Relaxed structures: amorphous SiO2/HfO2 with an oxide layer of 75% Li and 25% Ag

Each slab has the added oxide between SiO2 below and HfO2 above. Learned potentials melted, quenched and relaxed it. DFT then relaxed only its middle, for up to 12 steps.

A slab (Ag2Hf24Li6O100Si24), relaxed in r2SCAN:
156
Lattice="10.5 0 0 0 10.5 0 0 0 28" pbc="T T F"
O 0.8 4.905 5.484
O 2.121 7.28 5.468
O 0.813 2.128 5.829
O 10.127 7.461 5.839
O 3.674 9.359 5.773
O 4.831 1.484 5.877
O 3.021 3.514 5.945
Si 0.868 6.426 6.052
O 6.137 9.443 6.108
Si 1.425 3.586 6.232
O 0.05 10.174 6.242
Si 3.241 7.932 6.44
Si 4.831 10.38 6.351
Si 4.372 2.923 6.633
O 5.405 4.219 6.618
O 4.287 6.705 6.624
Si 9.913 8.779 6.792
O 6.742 6.724 6.861
Si 0.687 0.964 6.979
O 8.355 8.876 7.022
Si 6.857 8.357 7.104
Si 5.452 5.758 7.231
O 2.126 0.716 7.722
O 1.055 6.288 7.67
O 1.073 3.748 7.808
O 4.603 10.493 7.944
O 2.691 8.242 7.957
O 10.264 1.556 8.203
O 4.023 2.496 8.176
O 0.096 8.623 8.255
Si 3.498 0.993 8.574
Si 1.317 7.613 8.56
O 6.269 8.581 8.59
O 5.309 5.519 8.838
Si 0.381 2.865 8.962
O 9.53 3.436 9.64
O 6.805 3.625 9.637
O 3.373 0.623 10.137
O 1.528 2.92 10.126
Si 5.472 4.476 10.058
O 1.41 7.222 10.101
Si 6.534 8.852 10.181
O 4.147 3.631 10.408
Si 8.199 3.67 10.491
O 7.114 7.403 10.56
O 7.738 9.879 10.725
O 10.336 9.155 10.871
O 5.117 9.269 10.894
Si 2.701 3.459 11.111
O 8.441 5.17 11.102
Si 3.728 10.049 11.348
O 5.86 5.298 11.419
Si 1.061 8.193 11.363
Si 7.24 6.167 11.557
O 2.446 9.047 11.598
Si 9.136 9.946 11.604
O 7.925 2.636 11.689
O 2.442 4.898 11.854
O 9.738 0.851 12.105
O 2.699 2.39 12.343
Li 0.619 5.412 12.485
O 0.419 7.289 12.537
O 5.521 2.223 12.59
O 3.918 0.312 12.761
Si 7.034 2.465 13.021
O 7.543 6.765 13.002
O 8.94 9.343 13.166
Si 4.045 2.038 13.273
Si 3.037 5.067 13.458
O 4.071 3.859 13.818
Ag 5.532 7.026 13.771
O 9.693 2.842 13.945
O 7.22 3.855 13.905
O 3.514 6.522 13.859
O 7.524 1.27 14.024
Hf 9.314 7.467 13.98
Hf 9.532 0.813 14.107
Li 1.149 2.887 14.064
O 1.556 4.79 14.135
O 9.438 5.381 14.36
Li 2.575 0.092 14.617
Si 8.72 3.946 14.612
O 3.862 1.587 14.83
Ag 6.525 9.546 14.762
O 0.868 1.135 14.939
Li 5.512 4.169 15.211
O 0.287 7.581 15.308
O 7.91 7.861 15.356
Hf 0.787 5.722 15.79
O 9.062 0.287 16.243
O 8.413 3.495 16.152
O 2.645 0.024 16.573
O 6.09 0.381 16.588
O 0.752 3.734 16.7
O 6.104 5.72 16.673
Hf 4.331 1.308 16.763
O 2.484 5.849 16.792
Hf 1.017 1.561 16.914
O 5.576 2.948 16.851
O 9.559 5.773 16.932
Li 4.227 6.62 17.003
Hf 7.84 6.75 16.994
Hf 7.616 1.686 17.052
O 2.744 2.469 17.617
O 4.229 8.248 17.748
O 9.853 2.037 17.935
O 8.174 8.274 18.144
Hf 9.466 4.067 18.166
Hf 2.392 4.398 18.175
Hf 6.065 4.383 18.227
Hf 9.285 9.848 18.179
Hf 2.868 9.433 18.264
Li 5.773 9.498 18.405
O 0.796 10.346 18.446
O 7.574 3.02 18.54
O 4.217 0.318 18.687
O 7.755 0.408 18.698
O 4.22 5.143 18.71
O 7.78 5.476 18.712
O 0.673 5.149 18.83
O 2.477 4.226 20.363
O 5.974 4.228 20.365
O 9.476 4.223 20.367
O 2.476 9.474 20.379
O 5.975 9.476 20.379
O 9.475 9.472 20.377
O 2.477 1.501 20.566
O 5.979 1.501 20.568
O 9.477 1.495 20.571
O 2.476 6.753 20.564
O 5.981 6.753 20.569
O 9.478 6.751 20.564
Hf 0.727 5.638 20.849
Hf 4.227 5.641 20.849
Hf 0.728 0.386 20.862
Hf 4.227 0.388 20.862
Hf 7.726 0.386 20.864
Hf 7.729 5.638 20.852
Hf 2.478 2.977 21.948
Hf 5.978 2.976 21.949
Hf 9.478 2.972 21.951
Hf 2.477 8.219 21.958
Hf 5.979 8.222 21.96
Hf 9.479 8.219 21.958
O 0.73 4.267 22.319
O 4.223 4.269 22.32
O 7.723 4.265 22.322
O 0.727 9.514 22.334
O 4.226 9.514 22.334
O 7.722 9.513 22.335
O 0.728 1.828 22.381
O 4.228 1.829 22.379
O 7.727 1.827 22.384
O 0.727 7.072 22.38
O 4.227 7.074 22.378
O 7.733 7.072 22.382

A slab (Ag2Hf24Li6O100Si24), relaxed in r2SCAN:
156
Lattice="10.5 0 0 0 10.5 0 0 0 28" pbc="T T F"
O 8.537 1.519 5.465
O 7.627 9.33 5.501
O 7.318 6.586 5.567
O 8.149 4.062 5.74
O 9.685 7.836 5.697
O 0.241 3.421 5.808
O 1.026 5.926 5.971
Si 9.214 2.897 6.124
O 5.529 4.662 6.112
Si 8.112 7.9 6.132
Si 7.677 0.293 6.196
Si 7.079 5.138 6.302
O 2.837 4.144 6.359
Si 0.442 7.311 6.55
O 6.146 0.677 6.629
Si 1.261 4.443 6.609
O 1.574 8.473 6.816
Si 4.309 4.074 7.038
O 4.557 2.524 7.35
O 8.451 0.153 7.614
O 9.367 2.627 7.722
O 7.882 7.853 7.752
Si 5.653 1.527 7.949
O 7.405 5.312 7.893
O 10.353 6.924 8.001
O 3.285 7.091 8.114
O 0.984 4.418 8.229
Si 2.449 8.462 8.199
Si 8.473 1.536 8.482
O 4.376 4.827 8.472
O 3.362 9.729 8.547
O 7.002 2.208 8.552
Si 7.291 6.694 8.742
O 5.745 7.101 8.89
Si 4.351 6.326 9.048
O 5.263 0.656 9.227
Si 0.358 7.344 9.514
O 1.492 8.459 9.476
Si 0.482 4.542 9.775
Si 4.148 10.231 9.874
O 9.001 1.284 9.972
O 9.405 4.819 10.13
O 1.04 6.033 10.215
O 7.542 6.532 10.305
O 9.747 8.119 10.352
O 4.023 6.362 10.598
O 3.059 0.572 10.686
O 0.915 3.331 10.753
Li 5.544 7.328 10.931
O 4.924 9.25 10.989
Si 8.455 5.555 11.233
O 8.171 9.739 11.413
Si 8.686 0.819 11.485
Li 2.439 6.155 11.669
Si 9.135 8.427 11.813
O 7.607 4.471 11.99
O 8.945 6.764 12.24
Si 2.852 0.533 12.283
O 10.094 0.776 12.29
O 7.729 1.863 12.285
Si 1.344 3.25 12.353
O 2.342 1.99 12.638
O 2.158 4.564 12.652
Si 4.971 9.354 12.682
O 1.986 9.732 12.676
O 4.304 0.299 13.019
Si 7.244 3.274 13.061
O 1.439 7.171 13.142
Li 4.032 4.161 13.188
O 3.991 8.142 13.166
O 5.698 3.238 13.345
O 9.622 8.888 13.267
O 6.406 9.145 13.333
O 0.132 2.888 13.45
Si 2.382 8.379 13.51
Si 10.247 1.288 13.84
Li 10.028 7.13 13.862
O 8.12 3.697 14.405
Hf 7.996 9.368 14.522
O 0.952 0.647 14.719
O 8.902 0.837 14.686
Ag 1.454 5.37 14.724
Li 4.944 2.61 14.867
O 3.495 4.067 15.014
O 8.379 7.548 15.121
O 2.394 8.631 15.141
Ag 2.162 2.43 15.339
Hf 8.816 4.066 16.206
O 7.354 9.953 16.316
O 10.204 5.714 16.41
Hf 1.279 9.889 16.368
O 10.138 2.527 16.528
O 4.869 9.25 16.49
O 4.965 6.065 16.641
O 9.877 9.389 16.584
O 4.772 2.586 16.708
Hf 3.648 7.774 16.803
Hf 3.768 4.374 16.913
Hf 8.717 0.859 17.044
O 2.411 6.09 16.971
Hf 8.921 7.407 17.033
O 7.613 2.686 17.054
O 7.784 5.523 17.232
O 1.903 0.916 17.462
O 2.166 8.698 17.71
Hf 6.053 9.551 18.041
O 2.178 3.898 18.137
Hf 5.958 2.258 18.218
Hf 0.8 2.398 18.232
Hf 0.852 5.699 18.197
Hf 6.169 6.129 18.231
O 7.319 7.87 18.151
O 7.293 0.654 18.447
O 5.173 4.261 18.641
O 10.181 7.321 18.608
O 4.795 0.626 18.713
O 9.947 0.889 18.657
O 10.107 4.156 18.681
O 4.772 7.72 18.652
Li 2.28 9.883 19.054
O 0.829 2.424 20.346
O 6.077 2.429 20.325
O 0.828 5.929 20.349
O 6.075 5.933 20.328
O 0.829 9.431 20.347
O 6.074 9.44 20.324
O 3.548 2.431 20.529
O 8.802 2.426 20.533
O 3.545 5.933 20.525
O 8.802 5.93 20.536
O 3.545 9.432 20.527
O 8.802 9.429 20.531
Hf 4.665 0.682 20.808
Hf 9.92 0.678 20.828
Hf 4.663 4.183 20.809
Hf 9.917 4.178 20.831
Hf 4.662 7.684 20.806
Hf 9.918 7.681 20.83
Hf 2.084 2.429 21.928
Hf 7.325 2.427 21.914
Hf 2.084 5.93 21.928
Hf 7.325 5.931 21.915
Hf 2.084 9.43 21.929
Hf 7.325 9.431 21.913
O 0.789 0.682 22.305
O 3.233 0.679 22.345
O 6.032 0.687 22.285
O 8.475 0.677 22.347
O 0.787 4.18 22.305
O 3.231 4.182 22.343
O 6.032 4.184 22.282
O 8.471 4.177 22.346
O 0.788 7.682 22.305
O 3.232 7.68 22.344
O 6.032 7.689 22.278
O 8.472 7.681 22.348

A slab (Ag2Hf24Li6O100Si24), relaxed in r2SCAN:
156
Lattice="10.5 0 0 0 10.5 0 0 0 28" pbc="T T F"
O 0.289 7.352 5.452
O 8.168 8.371 5.451
O 7.539 0.433 5.611
O 5.524 9.154 5.582
O 8.546 5.795 5.66
O 2.95 8.216 5.657
O 7.878 3.098 5.986
Si 9.219 7.242 5.985
Si 7.068 9.426 6.052
O 3.415 0.221 6.313
Si 4.06 9.236 6.312
O 9.895 1.526 6.379
O 10.325 4.081 6.357
Si 1.636 7.568 6.379
Si 8.265 1.59 6.488
O 1.94 2.366 6.506
Si 8.732 4.411 6.479
Si 0.412 2.685 6.922
O 2.099 6.208 7.151
Si 2.875 1.327 7.357
O 9.375 7.399 7.603
O 1.203 8.597 7.568
O 7.112 9.356 7.684
O 4.313 8.902 7.863
O 4.19 2.051 8.002
O 8.316 4.594 8.023
O 7.849 1.303 8.066
O 9.588 9.929 8.316
Si 10.303 8.498 8.366
O 1.874 0.763 8.547
O 0.317 2.795 8.551
O 5.764 4.244 8.552
O 3.12 4.274 8.577
Si 2.657 5.803 8.626
Si 8.041 10.284 8.652
Si 4.426 3.384 8.905
O 3.954 6.67 9.082
Si 7.229 4.47 9.249
Si 4.011 8.297 9.321
Li 9.015 2.434 9.524
Si 1.068 1.715 9.596
O 1.426 5.899 9.68
O 10.416 8.061 9.899
O 7.302 5.923 9.995
O 2.616 8.743 10.042
O 7.646 3.296 10.227
O 7.64 10.13 10.174
O 5.097 8.965 10.331
O 10.315 1.142 10.483
O 4.608 3.003 10.455
O 2.136 2.256 10.653
Si 0.497 6.754 10.689
O 9.719 5.94 11.203
Si 8.109 6.23 11.37
Si 3.557 2.285 11.456
Si 2.189 8.754 11.632
Si 7.712 9.415 11.641
O 4.197 0.789 11.65
O 7.891 7.827 11.654
Si 4.801 9.777 11.736
Li 6.985 2.677 11.804
O 1.414 7.35 11.899
O 1.178 9.96 11.898
Si 10.419 0.472 12.054
O 9.006 10.13 12.32
O 6.301 9.816 12.389
O 7.625 5.283 12.54
O 3.593 8.931 12.461
O 3.351 3.202 12.727
O 0.171 1.484 13.204
O 5.157 5.159 13.311
O 6.641 2.973 13.561
Si 6.664 4.565 13.667
Si 3.779 4.41 13.785
Ag 10.411 3.383 13.945
O 2.683 5.593 13.851
Ag 8.867 9.481 14.766
O 0.321 8.138 14.98
O 4.043 3.603 15.144
O 7.137 5.178 15.067
Hf 1.403 6.447 15.129
Li 5.528 2.17 15.238
O 0.132 4.959 15.226
Li 1.073 1.341 15.549
Li 5.731 6.646 15.471
O 9.937 0.538 16.365
O 2.27 7.92 16.548
O 5.054 0.351 16.557
O 2.075 0.047 16.715
O 1.801 2.858 16.747
O 5.379 8.112 16.653
O 2.121 5.413 16.773
O 5.314 5.457 16.848
Hf 0.388 9.19 16.82
Hf 7.272 4.448 16.973
O 8.899 8.648 16.99
O 5.869 2.928 17.113
O 8.74 3.011 17.131
Hf 3.756 4.029 17.135
O 9.002 5.624 17.091
Hf 3.8 9.294 17.116
Hf 0.107 4.106 17.234
Li 7.076 9.2 17.366
Hf 9.203 1.222 18.137
Hf 5.412 1.317 18.246
Hf 1.947 1.432 18.295
Hf 2.093 6.7 18.394
Hf 5.465 6.814 18.377
Hf 8.91 7.1 18.388
O 0.379 7.822 18.36
O 3.699 2.537 18.467
O 7.29 0.471 18.551
O 0.214 2.527 18.61
O 3.735 7.918 18.673
O 7.114 7.891 18.709
O 0.296 10.479 18.747
O 3.766 0.028 18.784
O 0.467 5.26 18.806
O 3.706 5.301 18.81
O 7.092 5.279 18.789
O 2.008 1.217 20.448
O 5.504 1.214 20.447
O 9.007 1.212 20.447
O 2 6.465 20.443
O 5.507 6.463 20.445
O 9.009 6.462 20.445
O 2.005 3.939 20.638
O 5.507 3.937 20.638
O 9.007 3.934 20.634
O 2.007 9.191 20.639
O 5.506 9.187 20.637
O 9.007 9.186 20.636
Hf 0.255 5.056 20.927
Hf 3.756 5.054 20.926
Hf 7.258 5.054 20.927
Hf 0.257 10.307 20.93
Hf 3.757 10.307 20.931
Hf 7.257 10.304 20.929
Hf 2.006 2.471 22.031
Hf 5.506 2.469 22.03
Hf 9.007 2.47 22.029
Hf 2.005 7.719 22.027
Hf 5.506 7.72 22.026
Hf 9.007 7.719 22.028
O 0.257 1.179 22.402
O 3.757 1.18 22.403
O 7.256 1.178 22.399
O 0.256 6.428 22.401
O 3.752 6.429 22.394
O 7.258 6.428 22.397
O 0.254 3.621 22.456
O 3.756 3.621 22.456
O 7.258 3.62 22.457
O 0.255 8.87 22.457
O 3.757 8.869 22.456
O 7.255 8.869 22.456

A slab (Ag2Hf24Li6O100Si24), relaxed in r2SCAN:
156
Lattice="10.5 0 0 0 10.5 0 0 0 28" pbc="T T F"
O 8.62 4.161 5.332
O 5.714 4.137 5.524
O 0.747 5.16 5.49
O 2.702 7.331 5.617
O 5.277 7.773 5.804
O 7.341 6.293 5.941
O 3.892 2.138 5.952
Si 7.195 4.681 6.002
O 3.81 9.864 6.129
Si 10.064 4.243 6.151
O 3.202 4.806 6.24
Si 2.022 5.938 6.207
Si 4.367 3.67 6.374
Si 3.845 8.242 6.371
O 0.061 2.708 6.501
O 7.486 8.92 6.59
Si 6.628 7.547 6.657
O 9.301 0.423 6.77
Si 3.911 0.792 6.91
Si 8.727 9.537 7.421
O 7.202 4.192 7.54
O 9.757 8.275 7.503
Si 9.943 1.676 7.625
O 9.688 4.899 7.603
O 1.394 6.51 7.589
O 2.667 0.768 7.92
O 5.21 1.019 7.906
O 4.679 3.568 7.964
O 3.847 7.892 7.975
O 6.277 7.185 8.224
Si 0.535 7.675 8.31
Si 8.517 4.153 8.46
O 8.979 2.593 8.576
O 1.433 8.998 8.553
O 0.371 0.977 8.756
Si 5.148 2.332 8.892
O 8.257 10.079 8.871
Si 1.675 0.043 8.957
Si 4.896 7.31 9.082
Li 6.032 4.662 9.159
O 6.475 2.878 9.567
O 4.479 5.846 9.695
O 0.022 7.025 9.662
O 8.336 4.958 9.838
O 4.256 1.838 10.19
O 4.993 8.326 10.312
O 2.009 10.409 10.541
Si 7.874 10.368 10.456
O 6.291 0.268 10.756
O 2.061 5.737 10.817
Li 7.762 2.655 11.034
Si 0.746 6.658 11.039
O 8.731 1.025 11.122
Si 3.641 5.576 11.124
O 8.117 8.934 11.21
Si 5.283 1.374 11.388
Si 8.601 5.289 11.449
O 7.514 6.464 11.718
O 4.054 4.185 11.763
O 10.09 5.899 11.843
O 1.117 8.059 11.765
Si 4.674 8.187 11.912
Si 1.942 9.494 11.875
O 6.051 2.637 12.148
O 4.128 6.697 12.146
O 8.476 3.938 12.241
O 3.43 9.092 12.315
Si 7.551 7.958 12.359
O 4.453 0.788 12.655
O 6.021 8.396 12.762
Si 5.145 3.763 12.936
O 1.143 10.159 13.085
Ag 8.849 0.902 13.227
Ag 10.15 3.431 13.392
Li 10.47 8.372 13.515
O 5.837 4.987 13.663
O 8.479 7.991 13.673
O 4.308 2.923 14.068
Si 4.514 1.294 14.213
O 1.307 2.772 14.419
Hf 1.136 0.899 14.671
O 5.887 0.873 14.931
O 3.242 5.984 14.973
O 3.231 0.799 15.083
O 9.686 0.647 15.159
Li 2.67 3.85 15.198
O 0.182 7.446 15.229
Hf 5.185 5.681 15.504
Hf 8.703 7.428 15.658
O 7.523 5.81 16.068
Hf 1.795 6.584 16.146
O 4.654 4.178 16.537
O 7.839 9.107 16.457
O 1.244 0.088 16.583
O 1.202 4.832 16.659
Hf 6.285 0.24 16.802
O 5.137 7.116 16.796
O 4.525 9.614 16.791
Hf 9.729 0.586 17.198
Hf 3.099 0.523 17.304
O 7.851 1.236 17.471
O 9.202 7.115 17.615
O 5.002 1.533 17.682
O 2.547 7.526 17.689
O 2.619 2.392 17.829
O 10.397 2.206 17.894
Hf 7.913 5.477 18.106
Hf 4.432 8.237 18.247
Hf 4.461 3.402 18.328
Hf 1.052 3.743 18.33
Hf 8.015 8.545 18.498
O 6.425 4.208 18.75
Li 1.27 8.675 18.668
O 6.284 9.628 18.737
O 9.701 4.675 18.837
O 6.822 6.96 18.758
O 9.732 9.735 18.751
Li 7.863 2.465 18.871
O 2.899 4.6 18.93
O 2.954 9.819 18.872
O 1.089 3.255 20.515
O 4.587 3.261 20.512
O 8.095 3.255 20.514
O 1.092 8.504 20.522
O 4.591 8.509 20.52
O 8.1 8.504 20.523
O 1.087 0.532 20.717
O 4.589 0.534 20.712
O 8.092 0.531 20.716
O 1.09 5.783 20.715
O 4.592 5.787 20.707
O 8.092 5.784 20.712
Hf 2.841 4.673 20.996
Hf 6.34 4.674 20.995
Hf 9.841 4.67 21
Hf 2.838 9.921 21.005
Hf 6.339 9.922 21.004
Hf 9.841 9.919 21.008
Hf 1.088 2.01 22.102
Hf 4.588 2.01 22.096
Hf 8.09 2.008 22.1
Hf 1.091 7.256 22.107
Hf 4.593 7.257 22.102
Hf 8.094 7.255 22.105
O 2.839 0.864 22.527
O 6.337 0.864 22.525
O 9.838 0.862 22.53
O 2.838 3.305 22.471
O 6.337 3.304 22.466
O 9.839 3.304 22.476
O 2.845 6.11 22.524
O 6.341 6.111 22.523
O 9.84 6.109 22.528
O 2.84 8.553 22.478
O 6.343 8.553 22.476
O 9.844 8.551 22.485

A slab (Ag2Hf24Li6O100Si24), relaxed in r2SCAN:
156
Lattice="10.5 0 0 0 10.5 0 0 0 28" pbc="T T F"
O 6.755 5.609 5.485
O 3.919 6.022 5.475
O 9.316 6.219 5.492
O 10.026 8.776 5.491
O 8.464 3.611 5.659
O 1.366 6.71 5.657
O 8.96 0.891 5.874
Si 8.218 5.173 6.058
Si 10.4 7.28 6.059
O 2.693 2.35 6.172
O 5.055 3.831 6.226
Si 5.292 5.45 6.158
O 0.951 0.298 6.339
Si 9.948 10.167 6.341
Si 2.692 6.386 6.509
Si 8.991 2.382 6.578
Si 4.161 2.634 6.843
O 4.995 1.237 6.866
Si 1.38 1.749 6.937
O 0.071 2.704 6.851
O 3.12 7.67 7.403
O 5.401 6.365 7.525
O 5.299 9.043 7.477
O 2.547 5.173 7.602
O 8.339 5.241 7.677
O 10.437 7.407 7.69
O 9.418 9.768 7.84
O 8.08 2.36 7.932
Si 5.199 0.071 7.992
Si 4.609 7.704 8.06
O 3.86 3.095 8.366
O 1.715 1.569 8.501
O 6.625 0.3 8.7
Si 9.597 8.398 8.69
Si 3.162 4.442 8.93
O 3.906 0.121 8.971
O 8.208 7.57 8.959
Si 8.342 5.941 9.118
Si 7.38 1.679 9.235
Si 2.633 0.849 9.655
O 4.318 5.228 9.743
O 4.933 7.711 9.657
O 6.336 2.643 9.905
O 6.901 5.751 9.961
O 1.999 4.273 10.055
O 10.341 8.613 10.078
O 9.441 5.428 10.157
O 8.493 1.048 10.26
Si 5.415 6.249 10.286
Li 5.453 9.761 10.514
O 2.047 10.124 10.528
O 3.142 1.952 10.719
Si 1.941 4.603 11.649
Ag 7.115 3.424 11.693
Si 10.112 8.674 11.688
Si 8.2 0.619 11.812
Si 9.594 5.606 11.784
O 6.578 0.243 11.884
O 2.738 5.977 11.883
O 5.26 6.587 11.903
O 4.189 10.084 11.905
O 0.423 4.776 12.121
O 9.654 7.176 12.146
O 8.89 9.654 12.055
Si 2.437 9.782 12.127
Si 3.168 1.989 12.34
O 0.924 9.131 12.459
O 2.588 3.482 12.659
O 8.375 5.004 12.681
Si 3.817 6.816 12.724
O 8.638 1.731 12.84
Si 5.288 0.327 12.888
O 2.22 0.781 12.906
O 3.103 8.292 12.918
O 4.663 1.854 12.984
Li 6.781 6.183 13.246
Li 10.236 1.586 13.733
O 4.068 6.421 14.247
O 5.594 10.139 14.286
Hf 8.431 4.146 14.636
O 10.222 3.142 14.725
O 1.037 6.552 14.803
O 7.239 5.902 15.024
Hf 2.482 7.835 15.058
O 7.049 2.979 15.201
Ag 3.002 4.429 15.16
O 1.638 9.545 15.294
Li 8.342 7.72 15.525
O 4.265 8.224 16.247
Hf 5.653 9.864 16.29
O 4.473 1.175 16.382
O 5.004 4.544 16.449
O 9.339 4.766 16.397
O 6.844 8.306 16.37
O 9.775 1.013 16.476
Hf 5.828 6.455 16.52
O 9.91 8.152 16.548
Hf 0.385 2.953 16.61
Hf 0.364 6.278 16.708
Hf 5.785 2.718 16.793
O 1.525 4.547 16.92
Hf 0.468 9.886 16.898
O 1.776 1.636 17.024
O 6.941 0.653 17.114
O 2.022 7.322 17.081
O 7.14 6.088 17.896
Hf 3.337 1.05 18.068
Hf 8.569 1.189 18.095
O 7.321 3.015 18.071
Li 3.739 4.645 18.241
Hf 8.427 4.721 18.235
Hf 3.428 8.191 18.18
O 2.068 9.811 18.176
Li 8.757 8.043 18.274
O 9.86 2.898 18.444
O 4.56 6.538 18.424
O 4.679 9.859 18.389
O 4.492 2.719 18.515
O 9.923 6.194 18.562
O 9.672 10.001 18.575
O 3.404 1.123 20.218
O 8.655 1.128 20.216
O 3.408 4.624 20.219
O 8.658 4.629 20.218
O 3.41 8.129 20.221
O 8.662 8.121 20.219
O 0.679 1.123 20.412
O 5.929 1.124 20.415
O 0.683 4.624 20.414
O 5.933 4.625 20.413
O 0.688 8.123 20.413
O 5.935 8.122 20.414
Hf 4.815 2.874 20.702
Hf 10.065 2.874 20.7
Hf 4.819 6.373 20.703
Hf 10.067 6.374 20.703
Hf 4.816 9.872 20.703
Hf 10.068 9.871 20.699
Hf 2.151 1.122 21.801
Hf 7.4 1.124 21.8
Hf 2.151 4.621 21.803
Hf 7.402 4.624 21.802
Hf 2.154 8.122 21.804
Hf 7.404 8.122 21.803
O 1.002 2.871 22.229
O 3.442 2.873 22.171
O 6.252 2.875 22.23
O 8.692 2.876 22.169
O 1.004 6.373 22.232
O 3.445 6.371 22.172
O 6.255 6.373 22.232
O 8.696 6.373 22.174
O 1.003 9.871 22.228
O 3.445 9.874 22.176
O 6.254 9.872 22.229
O 8.694 9.876 22.167

A slab (Ag2Hf24Li6O100Si24), relaxed in r2SCAN:
156
Lattice="10.5 0 0 0 10.5 0 0 0 28" pbc="T T F"
O 9.346 1.275 5.447
O 10.116 6.56 5.433
O 10.09 9.16 5.363
O 9.196 4.045 5.579
O 2.081 8.043 5.673
Si 0.441 7.893 5.944
O 7.469 5.895 6.113
Si 9.2 10.285 6.139
Si 9.087 5.543 6.224
O 7.614 9.796 6.235
O 4.703 9.292 6.263
O 5.853 1.203 6.429
Si 9.341 2.633 6.368
O 4.55 5.86 6.42
Si 3.198 8.731 6.745
Si 6.062 10.117 6.774
O 5.995 3.833 6.89
Si 6.083 5.442 6.886
O 8.076 2.392 7.348
O 0.166 2.857 7.27
O 2.293 9.936 7.339
Si 6.465 2.39 7.372
O 10.027 10.475 7.544
Si 3.392 6.002 7.621
O 0.282 7.858 7.586
O 1.754 5.787 7.687
O 9.614 5.577 7.801
O 3.493 7.612 7.897
Si 1.002 10.329 8.239
O 6.267 6.156 8.329
Si 0.398 6.431 8.396
O 6.15 9.936 8.391
O 3.85 4.76 8.591
O 1.461 1.271 8.82
Si 0.568 2.601 8.812
O 6.029 2.026 8.89
O 1.452 3.812 9.388
Si 6.412 0.562 9.53
O 1.002 9.479 9.573
O 9.816 2.433 9.793
Si 2.944 4.21 9.833
Si 6.636 6.154 9.9
O 7.94 0.601 10.024
O 0.232 6.706 9.988
O 8.086 6.85 10.018
O 3.694 2.927 10.461
O 6.744 4.681 10.603
O 5.489 7.018 10.65
Li 1.488 8.257 10.736
O 5.533 0.175 10.801
Si 8.958 1.556 10.833
Li 1.351 0.206 10.906
Si 9.388 6.965 10.944
O 2.73 5.371 10.964
O 9.332 8.412 11.638
O 9.927 0.596 11.703
O 8.203 2.674 11.724
Si 7.03 3.756 11.916
Si 4.139 2.639 11.993
O 9.453 5.802 12.059
O 4.171 8.837 12.068
O 5.712 2.877 12.217
Si 5.15 7.474 12.178
Si 4.828 10.349 12.196
O 3.729 1.092 12.341
O 1.168 9.321 12.312
Si 10.108 9.621 12.497
Si 2.98 5.287 12.58
O 3.388 3.744 12.891
O 4.188 6.329 12.863
O 6.414 7.605 13.105
O 7.406 4.713 13.206
Si 8.888 5.399 13.537
Li 8.049 8.31 13.515
Li 2.473 9.05 13.464
O 5.683 10.353 13.538
O 1.789 5.666 13.566
O 9.383 9.633 13.907
O 9.789 4.242 14.219
O 8.888 6.722 14.485
Ag 5.848 5.996 14.752
O 3.01 9.833 14.971
Hf 1.016 4.582 15.082
Hf 4.715 0.147 15.257
O 2.313 3.102 15.303
O 5.818 1.829 15.557
Li 9.377 10.231 15.598
Ag 2.6 7.888 16.183
O 0.697 6.219 16.256
Hf 9.479 7.342 16.417
O 4.666 6.511 16.693
O 0.188 8.985 16.665
O 5.212 9.337 16.692
O 7.664 6.168 16.773
O 7.96 8.843 16.888
O 0.709 3.838 17.052
Hf 2.461 2.644 17.195
O 4.358 3.689 17.237
O 3.886 1.088 17.25
Hf 6.243 7.582 17.288
O 8.121 1.433 17.442
Hf 5.956 2.346 17.399
O 1.023 1.238 17.729
Li 9.856 2.461 17.752
O 9.648 6.527 18.343
Hf 0.839 9.915 18.297
Hf 0.82 5.293 18.435
Hf 4.256 5.329 18.4
O 2.537 6.323 18.385
Hf 7.78 10.287 18.426
Hf 4.46 10.118 18.485
Hf 7.927 5.235 18.597
O 5.981 0.928 18.784
O 6.475 3.804 18.769
O 6.096 6.349 18.86
O 2.655 9.256 18.896
O 2.508 3.813 18.959
O 9.499 3.961 18.977
O 6.136 8.935 18.958
O 9.541 9.476 19.033
O 0.839 5.068 20.607
O 4.354 5.065 20.609
O 7.843 5.07 20.61
O 0.844 10.32 20.61
O 4.355 10.315 20.615
O 7.855 10.319 20.612
O 0.844 2.544 20.801
O 4.347 2.539 20.799
O 7.845 2.543 20.803
O 0.85 7.794 20.797
O 4.352 7.792 20.802
O 7.851 7.793 20.807
Hf 2.596 3.658 21.088
Hf 6.096 3.662 21.093
Hf 9.593 3.662 21.091
Hf 2.6 8.91 21.094
Hf 6.103 8.91 21.096
Hf 9.6 8.914 21.094
Hf 0.845 1.077 22.192
Hf 4.348 1.077 22.194
Hf 7.847 1.077 22.194
Hf 0.846 6.328 22.187
Hf 4.349 6.324 22.191
Hf 7.849 6.325 22.195
O 2.596 2.226 22.619
O 6.093 2.228 22.622
O 9.595 2.229 22.621
O 2.597 5.035 22.553
O 6.098 5.035 22.567
O 9.594 5.036 22.563
O 2.597 7.475 22.619
O 6.097 7.476 22.624
O 9.603 7.477 22.621
O 2.597 10.285 22.561
O 6.104 10.287 22.565
O 9.6 10.286 22.568
